Relaxed structures from a DFT study of CCHCCO adsorbed on Ru(10-15)

They can include metastable forms and reference structures, such as a clean host or a free molecule. Learned potentials proposed many of the starting structures, and made any amorphous part.

A slab (C4HORu80), relaxed in rev-vdW-DF2 with the first 40 atoms held:
86
Lattice="12.5651 0 0 -1.1695 10.7792 0 0 0 22.5" pbc="T T F"
Ru 6.883 0.747 6
Ru 6.591 3.442 6
Ru 6.299 6.136 6
Ru 6.006 8.831 6
Ru 0.308 0.034 6.134
Ru 0.016 2.728 6.134
Ru -0.276 5.423 6.134
Ru -0.569 8.118 6.134
Ru 4.544 1.856 6.804
Ru 4.252 4.551 6.804
Ru 3.96 7.246 6.804
Ru 3.667 9.941 6.804
Ru 10.535 1.143 6.937
Ru 10.242 3.838 6.937
Ru 9.95 6.533 6.937
Ru 9.657 9.227 6.937
Ru 2.498 0.271 7.607
Ru 2.205 2.966 7.607
Ru 1.913 5.661 7.607
Ru 1.621 8.355 7.607
Ru 8.196 2.252 7.741
Ru 7.903 4.947 7.741
Ru 7.611 7.642 7.741
Ru 7.318 10.337 7.741
Ru 0.159 1.381 8.411
Ru -0.134 4.075 8.411
Ru -0.426 6.77 8.411
Ru -0.718 9.465 8.411
Ru 6.149 0.667 8.544
Ru 5.857 3.362 8.544
Ru 5.564 6.057 8.544
Ru 5.272 8.752 8.544
Ru 10.385 2.49 9.214
Ru 10.092 5.185 9.214
Ru 9.8 7.88 9.214
Ru 9.508 10.574 9.214
Ru 3.81 1.777 9.348
Ru 3.518 4.471 9.348
Ru 3.225 7.166 9.348
Ru 2.933 9.861 9.348
Ru 8.332 0.896 9.997
Ru 8.058 3.601 10.024
Ru 7.763 6.297 10.01
Ru 7.47 8.995 10.017
Ru 1.772 0.188 10.117
Ru 1.473 2.891 10.112
Ru 1.181 5.58 10.117
Ru 0.894 8.275 10.113
Ru 6.004 2.012 10.8
Ru 5.705 4.718 10.794
Ru 5.411 7.395 10.799
Ru 5.131 10.099 10.796
Ru 11.677 3.983 10.94
Ru 11.38 6.693 10.933
Ru 11.086 9.381 10.943
Ru 11.992 1.305 10.951
Ru 3.929 0.424 11.637
Ru 3.638 3.126 11.642
Ru 3.342 5.822 11.638
Ru 3.054 8.503 11.638
Ru 9.639 2.457 11.738
Ru 9.334 5.108 11.739
Ru 9.043 7.809 11.741
Ru 8.785 10.46 11.791
Ru 1.629 1.535 12.316
Ru 1.307 4.242 12.33
Ru 0.982 6.912 12.321
Ru 0.718 9.612 12.332
Ru 7.231 3.545 12.474
Ru 6.967 6.21 12.474
Ru 6.653 8.867 12.479
Ru 7.489 0.819 12.591
Ru 11.601 5.358 13.085
Ru 11.306 8.028 13.089
Ru 11.12 10.747 13.119
C 9.37 1.012 13.214
Ru 5.3 1.947 13.235
Ru 11.944 2.658 13.18
Ru 5.014 4.642 13.231
Ru 4.726 7.326 13.236
Ru 4.425 10.018 13.231
C 10.109 1.609 14.293
C 11.42 1.111 14.618
H 9.6 2.321 14.955
C -0.169 1.917 15.22
O 0.586 2.171 16.1

A slab (C4HORu80), relaxed in rev-vdW-DF2 with the first 40 atoms held:
86
Lattice="12.5651 0 0 -1.1695 10.7792 0 0 0 22.5" pbc="T T F"
Ru 6.883 0.747 6
Ru 6.591 3.442 6
Ru 6.299 6.136 6
Ru 6.006 8.831 6
Ru 0.308 0.034 6.134
Ru 0.016 2.728 6.134
Ru -0.276 5.423 6.134
Ru -0.569 8.118 6.134
Ru 4.544 1.856 6.804
Ru 4.252 4.551 6.804
Ru 3.96 7.246 6.804
Ru 3.667 9.941 6.804
Ru 10.535 1.143 6.937
Ru 10.242 3.838 6.937
Ru 9.95 6.533 6.937
Ru 9.657 9.227 6.937
Ru 2.498 0.271 7.607
Ru 2.205 2.966 7.607
Ru 1.913 5.661 7.607
Ru 1.621 8.355 7.607
Ru 8.196 2.252 7.741
Ru 7.903 4.947 7.741
Ru 7.611 7.642 7.741
Ru 7.318 10.337 7.741
Ru 0.159 1.381 8.411
Ru -0.134 4.075 8.411
Ru -0.426 6.77 8.411
Ru -0.718 9.465 8.411
Ru 6.149 0.667 8.544
Ru 5.857 3.362 8.544
Ru 5.564 6.057 8.544
Ru 5.272 8.752 8.544
Ru 10.385 2.49 9.214
Ru 10.092 5.185 9.214
Ru 9.8 7.88 9.214
Ru 9.508 10.574 9.214
Ru 3.81 1.777 9.348
Ru 3.518 4.471 9.348
Ru 3.225 7.166 9.348
Ru 2.933 9.861 9.348
Ru 8.35 0.898 10.018
Ru 8.048 3.6 10.01
Ru 7.759 6.293 10.012
Ru 7.468 8.987 10.022
Ru 1.765 0.189 10.123
Ru 1.478 2.885 10.112
Ru 1.179 5.585 10.11
Ru 0.888 8.275 10.116
Ru 5.985 2.023 10.799
Ru 5.718 4.708 10.794
Ru 5.404 7.396 10.801
Ru 5.116 10.094 10.793
Ru 11.98 1.318 10.941
Ru 11.695 3.986 10.942
Ru 11.384 6.699 10.944
Ru 11.087 9.394 10.958
Ru 3.908 0.428 11.649
Ru 3.336 5.808 11.65
Ru 3.034 8.503 11.633
Ru 9.652 2.432 11.706
Ru 3.631 3.123 11.652
Ru 9.343 5.098 11.728
Ru 9.046 7.786 11.747
Ru 8.736 10.451 11.8
Ru 1.585 1.54 12.328
Ru 1.313 4.247 12.316
Ru 0.984 6.923 12.33
Ru 0.747 9.592 12.329
Ru 7.586 0.896 12.52
Ru 7.244 3.524 12.475
Ru 6.961 6.214 12.483
Ru 6.743 8.808 12.515
Ru 11.605 5.362 13.09
Ru 11.328 8.048 13.1
Ru 11.025 10.756 13.128
Ru 5.273 1.977 13.238
Ru 11.916 2.689 13.158
Ru 5.026 4.631 13.226
Ru 4.687 7.267 13.236
Ru 4.397 10.011 13.25
C 9.566 0.465 13.679
C 6.249 10.122 13.968
C 10.753 1.169 14.069
C 8.402 0.24 14.495
O 11.015 2.05 14.978
H 8.265 0.785 15.438

A slab (C4HORu80), relaxed in rev-vdW-DF2 with the first 40 atoms held:
86
Lattice="12.5651 0 0 -1.1695 10.7792 0 0 0 22.5" pbc="T T F"
Ru 6.883 0.747 6
Ru 6.591 3.442 6
Ru 6.299 6.136 6
Ru 6.006 8.831 6
Ru 0.308 0.034 6.134
Ru 0.016 2.728 6.134
Ru -0.276 5.423 6.134
Ru -0.569 8.118 6.134
Ru 4.544 1.856 6.804
Ru 4.252 4.551 6.804
Ru 3.96 7.246 6.804
Ru 3.667 9.941 6.804
Ru 10.535 1.143 6.937
Ru 10.242 3.838 6.937
Ru 9.95 6.533 6.937
Ru 9.657 9.227 6.937
Ru 2.498 0.271 7.607
Ru 2.205 2.966 7.607
Ru 1.913 5.661 7.607
Ru 1.621 8.355 7.607
Ru 8.196 2.252 7.741
Ru 7.903 4.947 7.741
Ru 7.611 7.642 7.741
Ru 7.318 10.337 7.741
Ru 0.159 1.381 8.411
Ru -0.134 4.075 8.411
Ru -0.426 6.77 8.411
Ru -0.718 9.465 8.411
Ru 6.149 0.667 8.544
Ru 5.857 3.362 8.544
Ru 5.564 6.057 8.544
Ru 5.272 8.752 8.544
Ru 10.385 2.49 9.214
Ru 10.092 5.185 9.214
Ru 9.8 7.88 9.214
Ru 9.508 10.574 9.214
Ru 3.81 1.777 9.348
Ru 3.518 4.471 9.348
Ru 3.225 7.166 9.348
Ru 2.933 9.861 9.348
Ru 8.335 0.898 10.004
Ru 8.04 3.604 10.009
Ru 7.737 6.304 10.01
Ru 7.48 8.976 10.021
Ru 1.766 0.187 10.114
Ru 1.478 2.881 10.121
Ru 1.186 5.58 10.116
Ru 0.89 8.28 10.106
Ru 5.996 2.006 10.794
Ru 5.719 4.713 10.818
Ru 5.39 7.427 10.773
Ru 5.123 10.095 10.802
Ru 11.975 1.307 10.945
Ru 11.702 4.009 10.93
Ru 11.416 6.692 10.938
Ru 11.092 9.382 10.954
Ru 3.94 0.436 11.637
Ru 3.635 3.108 11.63
Ru 3.334 5.808 11.644
Ru 3.043 8.511 11.647
Ru 9.407 5.097 11.748
Ru 8.747 10.49 11.737
Ru 9.636 2.39 11.75
Ru 9.055 7.793 11.861
Ru 1.607 1.516 12.327
Ru 1.282 4.226 12.34
Ru 1.052 6.939 12.311
Ru 0.708 9.629 12.332
Ru 7.542 0.788 12.474
Ru 7.253 3.497 12.546
Ru 6.654 8.915 12.48
Ru 6.864 6.185 12.581
Ru 11.833 2.663 13.106
Ru 11.644 5.317 13.143
Ru 11.389 8.063 13.116
Ru 11.039 10.76 13.084
Ru 5.312 1.933 13.231
Ru 4.941 4.603 13.246
Ru 4.703 7.329 13.232
Ru 4.425 10.018 13.23
C 10.019 3.717 13.361
C 9.259 6.51 13.495
C 8.376 5.403 13.704
C 8.804 4.056 14.12
O 10.337 6.688 14.291
H 8.508 3.575 15.06

A slab (C4HORu80), relaxed in rev-vdW-DF2 with the first 40 atoms held:
86
Lattice="12.5651 0 0 -1.1695 10.7792 0 0 0 22.5" pbc="T T F"
Ru 6.883 0.747 6
Ru 6.591 3.442 6
Ru 6.299 6.136 6
Ru 6.006 8.831 6
Ru 0.308 0.034 6.134
Ru 0.016 2.728 6.134
Ru -0.276 5.423 6.134
Ru -0.569 8.118 6.134
Ru 4.544 1.856 6.804
Ru 4.252 4.551 6.804
Ru 3.96 7.246 6.804
Ru 3.667 9.941 6.804
Ru 10.535 1.143 6.937
Ru 10.242 3.838 6.937
Ru 9.95 6.533 6.937
Ru 9.657 9.227 6.937
Ru 2.498 0.271 7.607
Ru 2.205 2.966 7.607
Ru 1.913 5.661 7.607
Ru 1.621 8.355 7.607
Ru 8.196 2.252 7.741
Ru 7.903 4.947 7.741
Ru 7.611 7.642 7.741
Ru 7.318 10.337 7.741
Ru 0.159 1.381 8.411
Ru -0.134 4.075 8.411
Ru -0.426 6.77 8.411
Ru -0.718 9.465 8.411
Ru 6.149 0.667 8.544
Ru 5.857 3.362 8.544
Ru 5.564 6.057 8.544
Ru 5.272 8.752 8.544
Ru 10.385 2.49 9.214
Ru 10.092 5.185 9.214
Ru 9.8 7.88 9.214
Ru 9.508 10.574 9.214
Ru 3.81 1.777 9.348
Ru 3.518 4.471 9.348
Ru 3.225 7.166 9.348
Ru 2.933 9.861 9.348
Ru 8.337 0.909 9.996
Ru 8.04 3.604 10.013
Ru 7.77 6.296 9.99
Ru 7.466 9 10.01
Ru 1.77 0.165 10.083
Ru 1.472 2.886 10.119
Ru 1.183 5.572 10.131
Ru 0.891 8.27 10.131
Ru 5.986 2.011 10.82
Ru 5.71 4.731 10.797
Ru 5.427 7.404 10.792
Ru 5.12 10.109 10.8
Ru 11.954 1.284 10.911
Ru 11.688 4.016 10.921
Ru 11.384 6.688 10.932
Ru 11.09 9.378 10.929
Ru 3.905 0.424 11.647
Ru 3.322 5.829 11.642
Ru 3.051 8.521 11.647
Ru 9.574 2.413 11.739
Ru 3.64 3.131 11.655
Ru 9.334 5.101 11.749
Ru 9.037 7.808 11.742
Ru 8.75 10.499 11.745
Ru 1.543 1.51 12.297
Ru 0.974 6.919 12.336
Ru 0.69 9.599 12.326
Ru 1.312 4.203 12.439
Ru 7.589 0.81 12.472
Ru 7.252 3.526 12.483
Ru 7.06 6.275 12.452
Ru 6.665 8.913 12.477
Ru 11.686 2.662 13.088
Ru 11.549 5.373 13.085
Ru 11.299 8.024 13.08
Ru 10.953 10.708 13.139
Ru 4.746 7.317 13.215
Ru 4.438 10.07 13.23
Ru 5.262 1.945 13.28
Ru 5.043 4.718 13.255
C 3.741 3.332 13.732
C 1.538 2.443 14.103
C 0.346 1.761 14.415
C 2.504 3.388 14.473
O 0.043 0.702 15.078
H 2.416 3.995 15.382
